Relaxed crystal structures

Cs2AuAs (Cmcm), relaxed in r2SCAN+rVV10:
{"group": "Cmcm", "cell": {"a": 10.995, "b": 7.794, "c": 6.603}, "sites": [["Cs", "8g", 0.171, 0.3454, 0.25], ["Au", "4a", 0, 0, 0], ["As", "4c", 0, 0.7595, 0.25]]}

Rb2CuP (Cmcm), relaxed in r2SCAN+rVV10:
{"group": "Cmcm", "cell": {"a": 10.296, "b": 7.468, "c": 5.914}, "sites": [["Rb", "8g", 0.1677, 0.354, 0.25], ["Cu", "4a", 0, 0, 0], ["P", "4c", 0, 0.7775, 0.25]]}

BaNiS2 (Cmcm), relaxed in r2SCAN+rVV10:
{"group": "Cmcm", "cell": {"a": 6.688, "b": 10.754, "c": 5.233}, "sites": [["S", "8g", 0.225, 0.0906, 0.25], ["Ni", "4a", 0, 0, 0], ["Ba", "4c", 0, 0.3482, 0.25]]}

KAuS2 (Cmcm), relaxed in r2SCAN:
{"group": "Cmcm", "cell": {"a": 7.286, "b": 10.488, "c": 6.516}, "sites": [["S", "8g", 0.2182, 0.061, 0.25], ["Au", "4a", 0, 0, 0], ["K", "4c", 0, 0.3292, 0.25]]}
